Relaxed structures from a DFT study of the Σ85 (11 7 0)[001] symmetric tilt grain boundary in bcc Mo

They can include metastable forms and reference structures, such as a clean host or a free molecule. Learned potentials proposed many of the starting structures, and made any amorphous part.

One form of the boundary (Mo134), relaxed in r2SCAN:
134
Lattice="3.1508 0 0 1.5754 20.5405 0 0 0 32.8016" pbc="T T T"
Mo 3.61 18.139 0.058
Mo 2.01 8.938 0.219
Mo 2.047 20.287 0.498
Mo 3.589 11.125 0.745
Mo 2.048 1.905 0.946
Mo 2.012 13.312 1.251
Mo 0.46 4.087 1.379
Mo 3.591 15.481 1.769
Mo 2.012 6.272 1.879
Mo 2.028 17.652 2.254
Mo 3.581 8.464 2.373
Mo 3.63 19.795 2.719
Mo 2.019 10.638 2.894
Mo 0.502 1.394 3.119
Mo 3.589 12.829 3.418
Mo 2.06 3.618 3.528
Mo 3.545 5.786 4.025
Mo 1.963 14.983 3.951
Mo 3.546 17.177 4.422
Mo 1.948 8.004 4.49
Mo 2.101 19.325 5.013
Mo 3.645 10.145 5.106
Mo 2.168 0.892 5.336
Mo 2.101 12.321 5.503
Mo 0.576 3.149 5.569
Mo 1.834 5.374 6.294
Mo 3.393 14.53 6.251
Mo 3.362 7.521 6.532
Mo 1.782 16.699 6.516
Mo 0.788 0.674 7.601
Mo 2.363 2.885 7.601
Mo 2.363 9.83 7.601
Mo 3.938 12.014 7.601
Mo 3.938 18.995 7.601
Mo 1.365 7.521 8.67
Mo 2.944 16.699 8.687
Mo 2.892 5.374 8.908
Mo 1.333 14.53 8.951
Mo 1 3.149 9.633
Mo 2.625 12.321 9.7
Mo 2.559 0.892 9.866
Mo 1.081 10.145 10.096
Mo 2.625 19.325 10.19
Mo 2.778 8.004 10.712
Mo 4.331 17.177 10.78
Mo 1.181 5.786 11.177
Mo 2.763 14.983 11.251
Mo 2.667 3.618 11.674
Mo 1.137 12.829 11.784
Mo 1.073 1.394 12.084
Mo 2.707 10.638 12.308
Mo 4.247 19.795 12.483
Mo 1.145 8.464 12.83
Mo 2.698 17.652 12.948
Mo 2.714 6.272 13.324
Mo 4.286 15.481 13.433
Mo 1.115 4.087 13.823
Mo 2.715 13.312 13.952
Mo 2.678 1.905 14.256
Mo 1.137 11.125 14.457
Mo 2.679 20.287 14.704
Mo 2.716 8.938 14.983
Mo 4.267 18.139 15.144
Mo 1.139 6.752 15.49
Mo 2.704 15.972 15.618
Mo 2.704 4.569 15.985
Mo 1.139 13.789 16.113
Mo 1.116 2.402 16.459
Mo 2.716 11.602 16.62
Mo 2.679 0.253 16.899
Mo 1.137 9.415 17.146
Mo 2.678 18.636 17.347
Mo 2.715 7.229 17.651
Mo 4.266 16.454 17.78
Mo 1.135 5.06 18.17
Mo 2.714 14.269 18.279
Mo 2.698 2.889 18.655
Mo 1.145 12.077 18.773
Mo 1.096 0.746 19.12
Mo 2.707 9.902 19.295
Mo 4.224 19.147 19.519
Mo 1.137 7.712 19.819
Mo 2.667 16.922 19.929
Mo 2.763 5.558 20.352
Mo 1.181 14.755 20.426
Mo 1.18 3.364 20.823
Mo 2.778 12.537 20.891
Mo 2.625 1.216 21.413
Mo 1.081 10.396 21.507
Mo 2.559 19.649 21.737
Mo 2.625 8.22 21.903
Mo 4.15 17.392 21.97
Mo 1.333 6.011 22.652
Mo 2.892 15.167 22.695
Mo 2.944 3.842 22.916
Mo 1.365 13.02 22.933
Mo 0.788 1.546 24.002
Mo 0.788 8.527 24.002
Mo 2.363 10.71 24.002
Mo 2.363 17.655 24.002
Mo 3.938 19.867 24.002
Mo 1.782 3.842 25.087
Mo 3.362 13.02 25.071
Mo 1.834 15.167 25.309
Mo 3.393 6.011 25.352
Mo 3.727 17.392 26.034
Mo 2.101 8.22 26.1
Mo 2.168 19.649 26.267
Mo 3.645 10.396 26.497
Mo 2.101 1.216 26.59
Mo 1.948 12.537 27.113
Mo 0.395 3.364 27.181
Mo 3.545 14.755 27.578
Mo 1.963 5.558 27.652
Mo 2.06 16.922 28.075
Mo 3.589 7.712 28.185
Mo 3.653 19.147 28.484
Mo 2.019 9.902 28.709
Mo 0.479 0.746 28.884
Mo 3.581 12.077 29.23
Mo 2.028 2.889 29.349
Mo 2.012 14.269 29.725
Mo 0.441 5.06 29.834
Mo 3.611 16.454 30.224
Mo 2.012 7.229 30.352
Mo 2.048 18.636 30.657
Mo 3.589 9.415 30.858
Mo 2.047 0.253 31.105
Mo 2.01 11.602 31.384
Mo 0.459 2.402 31.545
Mo 3.587 13.789 31.891
Mo 2.022 4.569 32.019
Mo 2.022 15.972 32.386
Mo 3.587 6.752 32.514

One form of the boundary (Mo138), relaxed in r2SCAN:
138
Lattice="3.1508 0 0 1.5754 20.5405 0 0 0 33.7943" pbc="T T T"
Mo 1.002 5.874 0.286
Mo 4.129 17.182 0.453
Mo 2.584 8.036 0.765
Mo 2.546 19.371 0.954
Mo 1.021 10.204 1.24
Mo 2.541 1.039 1.459
Mo 2.591 12.375 1.71
Mo 0.973 3.234 1.981
Mo 4.163 14.542 2.175
Mo 2.556 5.388 2.481
Mo 2.565 16.7 2.636
Mo 0.994 7.538 2.959
Mo 4.124 18.876 3.105
Mo 2.589 9.715 3.421
Mo 0.96 0.551 3.581
Mo 1.037 11.893 3.896
Mo 2.529 2.758 4.145
Mo 2.611 14.07 4.363
Mo 0.952 4.905 4.698
Mo 4.15 16.224 4.837
Mo 2.539 7.008 5.158
Mo 2.54 18.373 5.252
Mo 1.008 9.241 5.573
Mo 2.527 0.072 5.666
Mo 2.689 11.415 6.085
Mo 0.975 2.273 6.259
Mo 1.131 13.619 6.503
Mo 2.458 4.392 7.03
Mo 2.562 15.782 7.12
Mo 0.878 6.5 7.406
Mo 4.064 17.887 7.439
Mo 2.507 8.761 7.618
Mo 2.493 20.166 7.663
Mo 2.699 1.953 8.427
Mo 1.333 11.029 8.394
Mo 2.946 13.205 8.598
Mo 3.945 19.996 9.64
Mo 2.328 6.324 9.714
Mo 0.732 8.569 9.666
Mo 3.934 15.52 9.702
Mo 2.365 17.73 9.668
Mo 0.744 4.126 9.955
Mo 1.844 13.253 10.768
Mo 2.104 1.973 10.877
Mo 3.479 11.109 11.035
Mo 2.254 20.249 11.624
Mo 2.173 8.898 11.699
Mo 3.819 17.975 11.892
Mo 0.639 6.656 11.998
Mo 2.175 15.87 12.243
Mo 2.207 4.561 12.389
Mo 3.625 13.732 12.848
Mo 0.603 2.42 13.006
Mo 2.059 11.533 13.304
Mo 2.209 0.195 13.629
Mo 3.698 9.368 13.782
Mo 2.196 18.494 14.072
Mo 2.164 7.163 14.218
Mo 3.736 16.341 14.51
Mo 0.6 5.033 14.665
Mo 2.127 14.192 14.997
Mo 2.183 2.885 15.17
Mo 3.695 12.018 15.475
Mo 0.619 0.687 15.718
Mo 2.132 9.845 15.952
Mo 3.758 19.006 16.213
Mo 3.722 7.675 16.413
Mo 2.171 16.825 16.703
Mo 2.159 5.517 16.876
Mo 3.724 14.667 17.183
Mo 0.597 3.358 17.351
Mo 2.142 12.505 17.662
Mo 2.18 1.169 17.851
Mo 3.705 10.337 18.137
Mo 2.186 19.501 18.356
Mo 2.135 8.165 18.607
Mo 3.753 17.307 18.878
Mo 0.563 5.999 19.072
Mo 2.17 15.152 19.378
Mo 2.161 3.841 19.533
Mo 3.732 13.002 19.856
Mo 0.602 1.664 20.002
Mo 2.137 10.826 20.318
Mo 3.767 19.989 20.478
Mo 3.69 8.648 20.793
Mo 2.197 17.782 21.042
Mo 2.115 6.47 21.26
Mo 3.774 15.636 21.595
Mo 0.576 4.317 21.734
Mo 2.186 2.167 22.149
Mo 2.187 13.532 22.056
Mo 3.718 11.3 22.47
Mo 2.199 20.468 22.563
Mo 2.037 9.126 22.982
Mo 3.752 18.268 23.156
Mo 3.595 6.921 23.4
Mo 2.268 16.148 23.927
Mo 2.164 4.759 24.017
Mo 0.662 2.654 24.337
Mo 3.848 14.04 24.303
Mo 2.219 11.779 24.515
Mo 2.233 0.374 24.56
Mo 3.393 9.511 25.291
Mo 2.028 18.588 25.324
Mo 1.78 7.336 25.495
Mo 0.782 0.545 26.537
Mo 2.361 2.811 26.565
Mo 0.792 5.021 26.599
Mo 3.994 11.971 26.563
Mo 2.399 14.217 26.611
Mo 3.983 16.415 26.852
Mo 2.882 7.287 27.665
Mo 2.622 18.568 27.774
Mo 1.247 9.432 27.932
Mo 2.472 0.291 28.521
Mo 2.554 11.643 28.596
Mo 0.907 2.566 28.789
Mo 4.087 13.884 28.895
Mo 2.551 4.671 29.141
Mo 2.52 15.98 29.286
Mo 1.101 6.809 29.745
Mo 4.123 18.12 29.903
Mo 2.667 9.008 30.201
Mo 2.517 20.346 30.526
Mo 1.028 11.173 30.68
Mo 2.53 2.046 30.969
Mo 2.562 13.377 31.115
Mo 0.99 4.2 31.407
Mo 4.126 15.507 31.562
Mo 2.599 6.349 31.894
Mo 2.543 17.655 32.067
Mo 1.032 8.523 32.372
Mo 4.107 19.853 32.615
Mo 2.594 10.695 32.85
Mo 0.968 1.535 33.11
Mo 1.005 12.866 33.31
Mo 2.556 3.715 33.6
Mo 2.568 15.024 33.774

One form of the boundary (Mo138), relaxed in r2SCAN:
138
Lattice="3.1508 0 0 1.5754 20.5405 0 0 0 33.8011" pbc="T T T"
Mo 0.857 0.252 0.011
Mo 3.892 11.601 0.201
Mo 2.416 2.445 0.521
Mo 2.336 13.758 0.671
Mo 0.8 4.636 1.009
Mo 3.949 15.93 1.151
Mo 2.337 6.809 1.484
Mo 2.414 18.119 1.643
Mo 0.743 8.967 1.952
Mo 4.005 20.312 2.156
Mo 2.329 11.111 2.409
Mo 0.82 1.968 2.68
Mo 3.936 13.264 2.866
Mo 2.339 4.149 3.18
Mo 2.412 15.447 3.311
Mo 0.718 6.316 3.673
Mo 4.03 17.636 3.799
Mo 2.281 8.483 4.151
Mo 2.466 19.838 4.295
Mo 3.885 10.623 4.631
Mo 2.4 1.475 4.84
Mo 2.366 12.754 5.051
Mo 0.72 3.662 5.355
Mo 4.033 14.978 5.463
Mo 2.194 5.821 5.862
Mo 2.559 17.151 5.946
Mo 3.736 8.013 6.312
Mo 4.161 19.37 6.397
Mo 2.271 10.142 6.928
Mo 0.865 0.976 7.042
Mo 3.921 12.249 7.265
Mo 2.289 3.162 7.462
Mo 2.452 14.515 7.517
Mo 3.542 5.38 8.14
Mo 4.349 16.744 8.205
Mo 1.88 7.536 8.42
Mo 2.836 18.891 8.444
Mo 2.371 0.622 9.496
Mo 0.767 2.85 9.536
Mo 0.79 9.81 9.516
Mo 2.366 12.015 9.527
Mo 3.942 14.239 9.533
Mo 2.876 7.526 10.63
Mo 1.872 18.887 10.628
Mo 3.506 16.738 10.849
Mo 1.227 5.361 10.887
Mo 2.276 14.497 11.549
Mo 2.425 3.121 11.608
Mo 3.96 12.228 11.79
Mo 0.704 0.946 12.016
Mo 2.461 10.12 12.121
Mo 1.003 7.984 12.745
Mo 3.708 19.341 12.68
Mo 2.162 17.129 13.117
Mo 2.541 5.791 13.185
Mo 3.844 14.956 13.598
Mo 0.856 3.637 13.706
Mo 2.362 12.729 14.006
Mo 2.325 1.447 14.227
Mo 0.843 10.597 14.422
Mo 2.258 19.813 14.774
Mo 2.45 8.455 14.903
Mo 3.845 17.61 15.268
Mo 0.861 6.288 15.383
Mo 2.312 15.423 15.749
Mo 2.39 4.123 15.879
Mo 3.941 13.238 16.191
Mo 0.755 1.943 16.384
Mo 2.399 11.084 16.644
Mo 3.869 20.289 16.911
Mo 0.834 8.94 17.102
Mo 2.311 18.095 17.421
Mo 2.39 6.782 17.572
Mo 3.926 15.904 17.91
Mo 0.777 4.61 18.051
Mo 2.389 13.732 18.384
Mo 2.312 2.421 18.544
Mo 3.983 11.574 18.853
Mo 0.721 0.228 19.056
Mo 2.398 9.43 19.31
Mo 3.906 18.573 19.581
Mo 0.79 7.277 19.766
Mo 2.387 16.392 20.081
Mo 2.314 5.094 20.212
Mo 4.009 14.224 20.574
Mo 0.696 2.904 20.699
Mo 2.445 12.058 21.051
Mo 2.26 0.702 21.196
Mo 0.841 9.917 21.531
Mo 2.326 19.066 21.74
Mo 2.36 7.786 21.952
Mo 4.007 16.878 22.255
Mo 0.694 5.563 22.364
Mo 2.168 3.39 22.846
Mo 2.532 14.72 22.762
Mo 0.99 12.527 23.213
Mo 0.565 1.171 23.298
Mo 2.455 10.399 23.829
Mo 3.861 19.564 23.942
Mo 0.805 8.292 24.165
Mo 2.274 6.026 24.417
Mo 2.437 17.378 24.362
Mo 1.185 15.16 25.04
Mo 0.377 3.796 25.105
Mo 1.89 1.649 25.344
Mo 2.847 13.004 25.32
Mo 0.784 6.301 26.433
Mo 2.36 8.526 26.428
Mo 3.937 10.73 26.416
Mo 3.959 17.69 26.436
Mo 2.355 19.919 26.396
Mo 2.854 1.654 27.528
Mo 1.85 13.015 27.531
Mo 1.22 3.803 27.749
Mo 3.499 15.179 27.788
Mo 2.45 6.043 28.45
Mo 2.301 17.419 28.509
Mo 0.766 8.312 28.691
Mo 4.022 19.595 28.916
Mo 2.265 10.421 29.022
Mo 1.019 1.199 29.581
Mo 3.724 12.557 29.646
Mo 2.564 3.411 30.017
Mo 2.185 14.749 30.085
Mo 0.882 5.585 30.499
Mo 3.87 16.904 30.607
Mo 2.364 7.811 30.906
Mo 2.401 19.094 31.128
Mo 3.883 9.944 31.322
Mo 2.468 0.728 31.674
Mo 2.276 12.086 31.803
Mo 0.882 2.931 32.169
Mo 3.865 14.252 32.283
Mo 2.414 5.118 32.65
Mo 2.336 16.417 32.78
Mo 0.785 7.303 33.091
Mo 3.971 18.598 33.284
Mo 2.328 9.457 33.545

The cleaved cell (Mo134), relaxed in r2SCAN:
134
Lattice="3.1508 0 0 1.5754 20.5405 0 0 0 45.8016" pbc="T T F"
Mo 2.7 2.541 6.449
Mo 1.125 0.572 6.822
Mo 4.273 18.915 7.323
Mo 1.128 7.401 7.633
Mo 2.698 16.744 7.794
Mo 2.701 5.418 7.973
Mo 1.124 14.551 8.25
Mo 1.124 3.194 8.399
Mo 2.702 12.376 8.739
Mo 2.698 1.001 8.95
Mo 1.125 10.191 9.151
Mo 2.699 19.366 9.387
Mo 2.702 8.025 9.593
Mo 4.272 17.18 9.864
Mo 1.128 5.807 10.135
Mo 2.7 15.004 10.325
Mo 2.702 3.648 10.596
Mo 1.127 12.813 10.808
Mo 1.123 1.48 11.109
Mo 2.705 10.639 11.287
Mo 4.271 19.847 11.577
Mo 1.129 8.465 11.799
Mo 2.695 17.67 12.04
Mo 2.703 6.301 12.296
Mo 4.273 15.484 12.513
Mo 1.129 4.13 12.795
Mo 2.701 13.304 12.988
Mo 2.696 1.969 13.274
Mo 1.128 11.123 13.473
Mo 2.689 20.329 13.752
Mo 2.703 8.951 13.966
Mo 4.263 18.156 14.213
Mo 1.133 6.768 14.477
Mo 2.696 15.969 14.679
Mo 2.704 4.602 14.98
Mo 1.131 13.78 15.158
Mo 1.124 2.435 15.462
Mo 2.71 11.594 15.637
Mo 2.686 0.28 15.928
Mo 1.135 9.412 16.152
Mo 2.679 18.644 16.388
Mo 2.711 7.241 16.65
Mo 4.261 16.454 16.827
Mo 1.135 5.072 17.169
Mo 2.707 14.258 17.313
Mo 2.701 2.905 17.667
Mo 1.14 12.066 17.802
Mo 1.098 0.756 18.138
Mo 2.702 9.894 18.308
Mo 4.219 19.155 18.554
Mo 1.132 7.709 18.829
Mo 2.661 16.921 18.962
Mo 2.761 5.56 19.363
Mo 1.177 14.743 19.459
Mo 1.183 3.369 19.829
Mo 2.774 12.521 19.914
Mo 2.622 1.219 20.431
Mo 1.076 10.383 20.525
Mo 2.554 19.644 20.761
Mo 2.62 8.209 20.918
Mo 4.149 17.379 21.002
Mo 1.339 5.998 21.664
Mo 2.881 15.15 21.712
Mo 2.948 3.828 21.934
Mo 1.357 12.999 21.958
Mo 0.781 1.536 23.036
Mo 0.781 8.505 23.018
Mo 2.347 10.688 23.029
Mo 2.367 17.648 23.029
Mo 3.938 19.858 23.028
Mo 1.788 3.826 24.105
Mo 3.353 13 24.088
Mo 1.824 15.155 24.326
Mo 3.395 5.994 24.384
Mo 2.098 8.2 25.116
Mo 3.725 17.385 25.061
Mo 2.169 19.642 25.297
Mo 3.641 10.378 25.516
Mo 2.101 1.214 25.621
Mo 1.94 12.523 26.13
Mo 0.398 3.357 26.209
Mo 3.54 14.748 26.592
Mo 1.965 5.546 26.674
Mo 2.059 16.921 27.096
Mo 3.591 7.7 27.204
Mo 3.654 19.154 27.51
Mo 2.017 9.888 27.725
Mo 0.475 0.75 27.918
Mo 3.578 12.065 28.238
Mo 2.024 2.892 28.379
Mo 2.011 14.261 28.735
Mo 0.442 5.06 28.867
Mo 3.611 16.462 29.241
Mo 2.013 7.22 29.372
Mo 2.045 18.646 29.678
Mo 3.585 9.404 29.874
Mo 2.039 0.272 30.14
Mo 2.01 11.594 30.396
Mo 0.448 2.422 30.583
Mo 3.591 13.788 30.888
Mo 2.017 4.579 31.057
Mo 2.023 15.978 31.383
Mo 3.591 6.752 31.546
Mo 3.608 18.166 31.869
Mo 2.02 8.928 32.039
Mo 2.031 20.329 32.328
Mo 3.592 11.125 32.544
Mo 2.029 1.947 32.792
Mo 2.018 13.309 33.045
Mo 0.444 4.109 33.247
Mo 3.6 15.494 33.549
Mo 2.02 6.282 33.73
Mo 2.027 17.667 34.035
Mo 3.593 8.457 34.207
Mo 3.602 19.834 34.529
Mo 2.018 10.639 34.691
Mo 0.447 1.462 34.985
Mo 3.594 12.819 35.224
Mo 2.022 3.639 35.457
Mo 2.022 14.988 35.695
Mo 0.445 5.805 35.907
Mo 3.601 17.215 36.243
Mo 2.02 7.984 36.394
Mo 2.025 19.393 36.664
Mo 3.595 10.158 36.843
Mo 2.026 1.026 37.069
Mo 2.02 12.357 37.408
Mo 0.445 3.194 37.542
Mo 3.598 14.592 37.847
Mo 2.022 5.368 37.993
Mo 2.024 16.574 38.196
Mo 3.595 7.53 38.458
Mo 2.02 9.724 38.97
Mo 3.596 11.688 39.352

The cleaved cell (Mo134), relaxed in r2SCAN:
134
Lattice="3.1508 0 0 1.5754 20.5405 0 0 0 45.8016" pbc="T T F"
Mo 2.705 6.749 6.718
Mo 2.699 2.593 7.362
Mo 1.127 11.788 7.567
Mo 1.124 0.589 7.721
Mo 2.704 9.826 7.898
Mo 4.272 18.916 8.201
Mo 1.128 7.6 8.386
Mo 2.697 16.768 8.67
Mo 2.703 5.362 8.807
Mo 1.124 14.582 9.093
Mo 1.125 3.163 9.317
Mo 2.703 12.413 9.541
Mo 2.698 0.992 9.851
Mo 1.127 10.191 10.067
Mo 2.699 19.375 10.28
Mo 2.702 8.024 10.582
Mo 4.273 17.197 10.759
Mo 1.126 5.841 11.017
Mo 2.7 15.033 11.222
Mo 2.701 3.67 11.515
Mo 1.126 12.849 11.737
Mo 1.124 1.497 12.005
Mo 2.704 10.687 12.234
Mo 4.271 19.863 12.481
Mo 1.128 8.493 12.727
Mo 2.695 17.697 12.94
Mo 2.704 6.315 13.204
Mo 4.273 15.521 13.411
Mo 1.128 4.149 13.695
Mo 2.703 13.35 13.895
Mo 2.696 1.983 14.183
Mo 1.128 11.147 14.397
Mo 2.69 20.357 14.657
Mo 2.702 8.968 14.893
Mo 4.263 18.184 15.12
Mo 1.13 6.786 15.386
Mo 2.697 16.003 15.58
Mo 2.703 4.62 15.892
Mo 1.128 13.812 16.063
Mo 1.123 2.459 16.375
Mo 2.708 11.629 16.546
Mo 2.685 0.308 16.837
Mo 1.133 9.433 17.064
Mo 2.679 18.674 17.293
Mo 2.708 7.259 17.571
Mo 4.261 16.482 17.733
Mo 1.132 5.097 18.082
Mo 2.709 14.29 18.22
Mo 2.701 2.934 18.581
Mo 1.14 12.092 18.708
Mo 1.097 0.786 19.05
Mo 2.699 9.926 19.215
Mo 4.216 19.185 19.459
Mo 1.124 7.734 19.737
Mo 2.659 16.948 19.865
Mo 2.765 5.587 20.29
Mo 1.182 14.77 20.371
Mo 1.186 3.401 20.745
Mo 2.778 12.554 20.819
Mo 2.619 1.245 21.349
Mo 1.064 10.409 21.438
Mo 2.549 19.668 21.67
Mo 2.606 8.247 21.815
Mo 4.143 17.41 21.897
Mo 1.369 6.026 22.611
Mo 2.914 15.17 22.643
Mo 2.962 3.845 22.858
Mo 1.375 13.015 22.867
Mo 0.732 8.499 23.927
Mo 2.34 17.653 23.931
Mo 3.928 19.863 23.942
Mo 0.775 1.539 23.952
Mo 2.335 10.69 23.965
Mo 1.795 3.818 25.026
Mo 3.361 12.987 24.994
Mo 3.408 5.974 25.327
Mo 1.845 15.142 25.252
Mo 2.077 8.173 26.019
Mo 3.716 17.362 25.956
Mo 2.162 19.63 26.206
Mo 3.629 10.356 26.429
Mo 2.096 1.202 26.537
Mo 1.939 12.5 27.033
Mo 0.397 3.343 27.134
Mo 3.539 14.725 27.503
Mo 1.961 5.531 27.601
Mo 2.052 16.905 27.998
Mo 3.578 7.685 28.123
Mo 3.648 19.132 28.413
Mo 2.005 9.869 28.635
Mo 0.469 0.735 28.83
Mo 3.571 12.04 29.15
Mo 2.016 2.878 29.299
Mo 2.006 14.241 29.642
Mo 0.433 5.052 29.798
Mo 3.606 16.438 30.144
Mo 2.005 7.212 30.295
Mo 2.037 18.628 30.582
Mo 3.577 9.385 30.798
Mo 2.032 0.253 31.043
Mo 2.002 11.57 31.303
Mo 0.441 2.411 31.497
Mo 3.581 13.761 31.793
Mo 2.008 4.574 31.975
Mo 2.016 15.961 32.284
Mo 3.582 6.752 32.485
Mo 3.6 18.143 32.77
Mo 2.009 8.917 32.979
Mo 2.023 20.314 33.233
Mo 3.584 11.097 33.468
Mo 2.021 1.929 33.687
Mo 2.011 13.278 33.946
Mo 0.438 4.106 34.159
Mo 3.592 15.472 34.441
Mo 2.01 6.266 34.662
Mo 2.019 17.655 34.947
Mo 3.585 8.44 35.177
Mo 3.594 19.812 35.429
Mo 2.009 10.612 35.641
Mo 0.438 1.46 35.88
Mo 3.585 12.799 36.131
Mo 2.013 3.616 36.32
Mo 2.012 14.975 36.578
Mo 3.587 5.825 36.869
Mo 3.591 17.188 37.162
Mo 2.012 8.003 37.308
Mo 2.015 19.417 37.556
Mo 3.589 10.18 37.727
Mo 2.017 1.012 37.968
Mo 2.011 12.338 38.204
Mo 0.437 3.207 38.453
Mo 3.591 14.538 38.683
Mo 2.012 5.188 38.816
Mo 2.014 16.536 39.083
